Relaxed point defects in SrFe2OS2 (Pmmn)

Each is one defect in a periodic cell, named by the atoms that it adds and removes. Nearby atoms may have rearranged, and its site needn't be the most stable one. Unless it was free, the lattice is the bulk crystal's, which may come from another functional.

One Fe vacancy (Fe23O12S24Sr12, net moment 6 μB), relaxed in r2SCAN:
71
Lattice="7.7803 0 -6.4021 0.0652 -9.2084 -6.3246 7.9107 9.2084 -19.0513" pbc="T T T"
S 14.822 0.43 -30.209
Fe 14.782 4.011 -27.886
S 12.791 -0.433 -27.057
O 14.689 2.321 -27.082
Sr 14.753 6.892 -25.481
Sr 12.811 2.307 -25.412
S 10.885 0.412 -23.853
S 10.969 4.133 -23.862
O 12.864 6.92 -23.863
Fe 12.808 5.229 -23.056
Fe 8.953 -0.665 -22.981
Fe 12.812 -0.664 -23.022
Fe 12.812 8.578 -23.024
Fe 10.808 0.642 -21.558
Fe 10.704 3.945 -21.584
Fe 6.951 0.66 -21.525
S 8.856 -0.439 -20.691
O 10.77 2.297 -20.688
S 8.846 5.017 -20.658
S 12.687 5.044 -20.746
Sr 6.946 -2.328 -19.099
Sr 10.812 -2.283 -19.138
Sr 8.873 2.336 -19.098
Sr 10.79 6.823 -19.129
S 6.966 -5.051 -17.456
O 5.054 -2.316 -17.514
O 8.916 -2.294 -17.532
S 6.969 0.443 -17.478
S 10.829 0.452 -17.508
S 10.832 4.144 -17.487
S 6.977 4.161 -17.459
O 8.916 6.886 -17.518
Fe 8.859 -3.943 -16.671
Fe 8.886 -0.63 -16.672
Fe 5.029 -3.95 -16.609
Fe 8.897 5.233 -16.636
Fe 6.89 -5.253 -15.159
Fe 6.884 0.651 -15.173
Fe 6.86 3.992 -15.169
Fe 10.749 3.959 -15.204
S 8.8 -4.149 -14.375
S 8.795 -0.443 -14.384
O 6.881 -6.9 -14.273
S 4.948 -4.159 -14.318
S 4.955 -0.448 -14.328
O 6.852 2.307 -14.31
O 10.713 2.297 -14.335
S 8.811 5.045 -14.343
Sr 4.934 2.339 -12.765
Sr 8.799 2.324 -12.807
Sr 4.964 -6.923 -12.73
Sr 6.94 -2.38 -12.647
O 8.851 -2.083 -11.302
S 6.771 -5.124 -11.132
S 3.002 -5.031 -11.088
O 4.963 -2.313 -11.1
S 6.858 0.489 -11.115
Fe 4.94 -4.011 -10.352
Fe 8.809 -0.552 -10.417
Fe 4.948 -0.634 -10.28
Fe 2.939 -5.237 -8.802
Fe 2.958 0.643 -8.811
Fe 6.813 0.662 -8.831
Fe 2.97 -8.578 -8.711
S 4.892 -4.16 -8.037
S 4.876 -0.447 -7.987
O 2.927 -6.903 -7.931
Sr 1.038 -6.84 -6.277
Sr 2.933 -2.362 -6.305
S 2.994 0.549 -4.706
S 0.966 -0.455 -1.678
